Relaxed structures from a DFT study of F on O's site next to interstitial H in HfO2 (Pca21); at a 3-fold site of O

They can include metastable forms, forms that only their symmetry keeps from distorting, and reference structures, such as a clean host or a free molecule. Many lattices were held, and may come from another functional. Learned potentials proposed many of the starting structures, and made any amorphous part.

A supercell with the defect (1 F, 1 H, 32 Hf and 63 O atoms), relaxed in r2SCAN:
97
Lattice="10.4922 0 0 0 5.0301 10.1176 5.2461 -10.0602 0" pbc="T T T"
Hf 5.399 -8.868 0.001
Hf 10.687 -8.869 0.003
Hf 8.055 -1.175 0.006
Hf 10.683 -3.889 0.118
Hf 2.85 -1.098 0.066
H 2.178 -3.594 0.51
O 4.017 0.21 1.246
O 11.788 -5.436 1.31
O 6.645 -5.225 1.265
O 4.043 -4.871 1.251
O 9.25 -4.83 1.271
O 1.382 -0.216 1.267
O 6.652 -0.21 1.255
O 9.264 0.197 1.265
O 5.938 -7.91 1.827
O 8.554 -7.194 1.822
O 13.812 -7.204 1.802
O 5.926 -2.88 1.83
O 8.54 -2.151 1.838
O 11.152 -7.981 1.876
O 3.316 -2.087 1.9
O 11.081 -2.928 1.954
Hf 12.907 -3.873 2.432
Hf 5.07 -6.207 2.532
Hf 7.689 -3.86 2.54
Hf 5.095 -1.164 2.544
Hf 2.442 1.172 2.537
Hf 7.697 1.174 2.528
Hf 10.301 -6.238 2.553
Hf 10.295 -1.162 2.554
O 6.468 -5.234 3.796
O 11.722 -5.232 3.799
O 3.844 -4.823 3.768
O 9.092 -4.838 3.797
O 1.223 -0.197 3.782
O 6.485 -0.202 3.805
O 3.858 0.2 3.779
O 9.083 0.188 3.795
O 15.028 -7.194 4.335
O 12.42 -2.879 4.343
O 1.931 2.155 4.343
O 9.798 -7.198 4.37
O 7.179 -2.882 4.367
O 4.58 -2.153 4.369
O 9.79 -2.148 4.388
O 7.183 2.164 4.364
Hf 10.679 -3.857 5.05
Hf 2.806 -1.209 5.014
Hf 10.649 1.169 5.033
Hf 8.046 -6.199 5.061
Hf 13.292 -6.177 5.05
Hf 5.412 -3.873 5.055
Hf 8.04 -1.179 5.077
Hf 5.44 1.175 5.055
O 6.655 -5.234 6.335
O 11.897 -5.225 6.329
O 9.273 -4.83 6.331
O 14.532 -4.847 6.325
O 6.649 -0.19 6.331
O 11.892 -0.235 6.288
O 4.028 0.181 6.29
O 9.276 0.199 6.325
O 0.704 2.152 6.794
O 3.363 2.844 6.825
O 5.95 -2.864 6.877
O 11.188 -2.869 6.895
O 3.324 -2.162 6.87
O 8.571 -2.141 6.916
O 5.951 2.162 6.895
O 8.584 2.875 6.907
Hf 2.483 1.117 7.438
Hf 10.32 -6.198 7.586
Hf 15.601 -6.226 7.602
Hf 7.69 -3.85 7.596
Hf 12.945 -3.856 7.591
Hf 5.078 -1.174 7.581
Hf 10.324 -1.157 7.603
Hf 7.71 1.175 7.593
O 11.744 -0.06 8.841
O 3.831 0.246 8.818
O 6.455 -5.156 8.861
O 11.712 -5.219 8.857
O 9.094 -4.822 8.864
O 14.333 -4.848 8.854
O 6.461 -0.19 8.854
O 9.091 0.195 8.859
F 1.861 2.521 8.932
O 7.17 -2.849 9.421
O 12.415 -2.831 9.404
O 4.534 -2.139 9.395
O 9.818 -2.136 9.429
O 7.17 2.167 9.419
O 4.497 2.862 9.434
O 9.863 2.851 9.463
Hf 8.038 -1.159 10.116
Hf 13.28 -1.116 10.113
Hf 5.422 1.168 10.116

A supercell with the defect (1 F, 1 H, 32 Hf and 63 O atoms), relaxed in HSE06:
97
Lattice="10.4922 0 0 0 5.0301 10.1176 5.2461 -10.0602 0" pbc="T T T"
Hf 5.399 -8.866 0.008
Hf 10.689 -8.865 0.01
Hf 8.035 -6.194 0.005
Hf 13.278 -6.148 0.004
Hf 5.421 -3.857 0.006
Hf 8.056 -1.18 0.014
Hf 10.68 -3.892 0.126
Hf 2.859 -1.095 0.076
H 2.182 -3.617 0.502
O 4.032 0.198 1.249
O 11.79 -5.434 1.321
O 6.655 -5.214 1.268
O 4.05 -4.88 1.253
O 9.259 -4.839 1.274
O 1.399 -0.201 1.27
O 6.666 -0.201 1.259
O 9.278 0.186 1.269
O 5.946 -7.897 1.815
O 8.563 -7.204 1.81
O 13.82 -7.214 1.791
O 5.935 -2.87 1.82
O 8.55 -2.163 1.827
O 11.161 -7.973 1.866
O 11.094 -2.912 1.934
O 3.328 -2.099 1.883
Hf 12.905 -3.871 2.432
Hf 5.068 -6.209 2.539
Hf 7.689 -3.857 2.547
Hf 2.441 1.178 2.547
Hf 7.697 1.178 2.535
Hf 10.302 -6.242 2.559
Hf 5.095 -1.168 2.553
Hf 10.296 -1.164 2.562
O 6.455 -5.222 3.799
O 11.708 -5.221 3.806
O 3.831 -4.835 3.77
O 9.08 -4.849 3.8
O 1.208 -0.183 3.786
O 6.472 -0.191 3.81
O 3.843 0.187 3.782
O 9.072 0.178 3.799
O 7.166 -7.893 4.332
O 15.019 -7.204 4.325
O 12.409 -2.866 4.327
O 12.419 -7.886 4.353
O 9.788 -7.21 4.358
O 7.168 -2.87 4.354
O 4.57 -2.163 4.359
O 9.78 -2.16 4.375
Hf 2.804 -1.214 5.021
Hf 10.648 1.175 5.043
Hf 8.046 -6.202 5.068
Hf 13.29 -6.179 5.056
Hf 5.412 -3.869 5.061
Hf 10.679 -3.853 5.058
Hf 8.039 -1.182 5.084
Hf 5.439 1.18 5.063
O 6.666 -5.223 6.337
O 11.91 -5.212 6.334
O 14.543 -4.856 6.327
O 9.285 -4.841 6.334
O 6.66 -0.179 6.335
O 11.905 -0.222 6.292
O 4.037 0.175 6.297
O 9.288 0.189 6.329
O 0.715 2.163 6.789
O 3.372 2.834 6.816
O 5.958 -2.853 6.866
O 11.197 -2.857 6.883
O 3.332 -2.172 6.858
O 8.579 -2.153 6.902
O 5.96 2.174 6.883
O 8.592 2.864 6.894
Hf 2.488 1.118 7.446
Hf 10.322 -6.2 7.593
Hf 15.598 -6.227 7.606
Hf 12.945 -3.851 7.6
Hf 7.688 -3.848 7.602
Hf 5.078 -1.178 7.588
Hf 10.322 -1.161 7.609
Hf 7.709 1.178 7.6
O 11.732 -0.053 8.844
O 3.821 0.233 8.821
O 11.701 -5.207 8.86
O 6.441 -5.145 8.861
O 14.321 -4.86 8.857
O 9.084 -4.829 8.866
O 6.448 -0.179 8.858
O 9.075 0.179 8.86
F 1.872 2.528 8.939
O 7.161 -2.838 9.407
O 12.406 -2.82 9.394
O 4.524 -2.151 9.384
O 9.809 -2.146 9.419
O 7.163 2.177 9.407
O 9.857 2.837 9.448
O 4.497 2.856 9.423

A supercell with the defect (1 F, 1 H, 32 Hf and 63 O atoms), relaxed in PBEsol:
97
Lattice="10.4922 0 0 0 5.0301 10.1176 5.2461 -10.0602 0" pbc="T T T"
Hf 10.693 -8.865 0.002
Hf 8.058 -1.174 0.004
Hf 10.684 -3.892 0.114
Hf 2.855 -1.083 0.06
H 2.196 -3.653 0.493
O 11.781 -5.447 1.323
O 6.645 -5.225 1.27
O 4.048 -4.871 1.26
O 9.25 -4.829 1.277
O 1.383 -0.212 1.272
O 6.653 -0.211 1.26
O 4.017 0.214 1.252
O 9.265 0.199 1.269
O 5.938 -7.911 1.824
O 8.551 -7.193 1.819
O 13.812 -7.2 1.802
O 5.929 -2.879 1.827
O 8.545 -2.151 1.835
O 11.149 -7.985 1.879
O 11.095 -2.921 1.932
O 3.318 -2.096 1.879
Hf 12.907 -3.881 2.43
Hf 5.07 -6.209 2.533
Hf 7.688 -3.86 2.539
Hf 5.092 -1.163 2.539
Hf 10.297 -1.161 2.549
Hf 2.44 1.171 2.537
Hf 7.696 1.175 2.526
Hf 10.294 -6.24 2.555
O 6.469 -5.235 3.802
O 11.721 -5.232 3.805
O 3.845 -4.822 3.775
O 9.092 -4.837 3.804
O 1.223 -0.197 3.786
O 6.485 -0.206 3.808
O 3.857 0.199 3.783
O 9.085 0.189 3.799
O 15.028 -7.192 4.336
O 12.415 -2.876 4.333
O 1.93 2.154 4.344
O 9.794 -7.198 4.374
O 7.177 -2.883 4.366
O 4.576 -2.154 4.361
O 9.788 -2.15 4.38
O 7.183 2.162 4.362
Hf 13.292 -6.176 5.05
Hf 10.68 -3.857 5.049
Hf 2.806 -1.208 5.012
Hf 10.651 1.168 5.033
Hf 8.046 -6.197 5.063
Hf 5.411 -3.874 5.052
Hf 8.041 -1.178 5.073
Hf 5.442 1.173 5.052
O 6.651 -5.233 6.339
O 11.896 -5.224 6.335
O 9.271 -4.828 6.336
O 14.529 -4.844 6.331
O 6.648 -0.191 6.336
O 11.889 -0.235 6.291
O 4.027 0.184 6.294
O 9.275 0.201 6.33
O 0.707 2.152 6.799
O 3.36 2.85 6.834
O 5.949 -2.864 6.875
O 11.189 -2.869 6.891
O 3.324 -2.159 6.865
O 8.572 -2.14 6.911
O 5.951 2.162 6.89
O 8.583 2.877 6.903
Hf 2.482 1.116 7.438
Hf 10.321 -6.196 7.585
Hf 15.597 -6.223 7.6
Hf 12.944 -3.853 7.592
Hf 7.688 -3.849 7.591
Hf 5.076 -1.172 7.581
Hf 10.322 -1.156 7.601
Hf 7.708 1.175 7.591
O 11.744 -0.067 8.841
O 3.835 0.253 8.823
O 6.462 -5.162 8.866
O 11.717 -5.218 8.862
O 9.102 -4.81 8.867
O 14.338 -4.844 8.859
O 6.462 -0.19 8.859
O 9.091 0.197 8.863
F 1.858 2.505 8.958
O 7.168 -2.85 9.416
O 12.415 -2.826 9.403
O 4.531 -2.134 9.394
O 9.816 -2.132 9.428
O 7.168 2.167 9.415
O 4.5 2.869 9.429
O 9.857 2.85 9.455
Hf 5.4 -3.836 10.116
Hf 8.038 -1.156 10.114
Hf 13.278 -1.101 10.115
Hf 5.423 1.171 10.115

A supercell with the defect (1 F, 1 H, 32 Hf and 63 O atoms), relaxed in RPBE:
97
Lattice="10.4922 0 0 0 5.0301 10.1176 5.2461 -10.0602 0" pbc="T T T"
Hf 10.69 -3.886 0.108
Hf 2.846 -1.094 0.058
H 2.185 -3.597 0.51
O 4.035 -4.858 1.247
O 6.635 -0.223 1.247
O 3.999 0.228 1.241
O 11.778 -5.447 1.297
O 6.632 -5.24 1.259
O 9.237 -4.813 1.264
O 1.361 -0.234 1.261
O 9.248 0.213 1.257
O 5.921 -7.932 1.847
O 8.534 -7.174 1.841
O 13.798 -7.185 1.82
O 5.909 -2.898 1.848
O 11.135 -7.997 1.896
O 3.296 -2.072 1.917
O 8.523 -2.132 1.857
O 11.069 -2.947 1.972
Hf 12.91 -3.878 2.428
Hf 5.071 -6.206 2.523
Hf 10.296 -6.237 2.546
Hf 7.688 -3.862 2.53
Hf 5.095 -1.16 2.532
Hf 10.295 -1.16 2.541
Hf 2.442 1.168 2.527
Hf 7.697 1.173 2.517
O 6.484 -5.25 3.791
O 11.739 -5.248 3.789
O 3.862 -4.807 3.764
O 9.107 -4.822 3.793
O 1.241 -0.215 3.774
O 6.502 -0.22 3.797
O 3.876 0.217 3.772
O 9.099 0.202 3.786
O 9.816 -7.177 4.39
O 15.044 -7.175 4.353
O 7.196 -2.902 4.387
O 12.437 -2.902 4.366
O 4.597 -2.136 4.384
O 9.808 -2.13 4.407
O 1.949 2.134 4.362
O 7.203 2.144 4.383
Hf 13.293 -6.174 5.041
Hf 5.414 -3.877 5.045
Hf 10.679 -3.861 5.04
Hf 2.808 -1.207 5.002
Hf 5.443 1.171 5.043
Hf 10.651 1.165 5.02
Hf 8.046 -6.195 5.052
Hf 8.042 -1.176 5.067
O 6.638 -5.248 6.33
O 11.879 -5.241 6.322
O 9.256 -4.813 6.327
O 14.516 -4.83 6.321
O 11.875 -0.254 6.279
O 6.635 -0.204 6.324
O 4.018 0.191 6.279
O 9.262 0.215 6.318
O 0.687 2.136 6.804
O 3.349 2.86 6.841
O 5.933 -2.881 6.896
O 11.17 -2.888 6.916
O 3.307 -2.142 6.889
O 8.555 -2.121 6.936
O 5.935 2.143 6.912
O 8.567 2.896 6.927
Hf 2.479 1.113 7.423
Hf 10.318 -6.196 7.577
Hf 15.598 -6.222 7.593
Hf 7.69 -3.852 7.587
Hf 12.944 -3.858 7.58
Hf 5.078 -1.171 7.571
Hf 10.324 -1.153 7.594
Hf 7.71 1.172 7.584
O 14.35 -4.83 8.847
O 6.478 -0.206 8.847
O 11.761 -0.074 8.834
O 3.844 0.269 8.811
O 6.474 -5.17 8.858
O 11.728 -5.236 8.851
O 9.112 -4.807 8.859
O 9.112 0.217 8.855
F 1.847 2.5 8.944
O 7.188 -2.868 9.443
O 12.432 -2.848 9.421
O 4.55 -2.118 9.413
O 9.834 -2.115 9.448
O 7.182 2.15 9.436
O 4.506 2.877 9.45
O 9.868 2.871 9.483
Hf 5.4 -3.839 10.109
Hf 10.69 -3.841 10.11
Hf 8.042 -1.153 10.105
Hf 13.281 -1.11 10.102
Hf 5.423 1.165 10.106
Hf 8.055 3.859 10.111
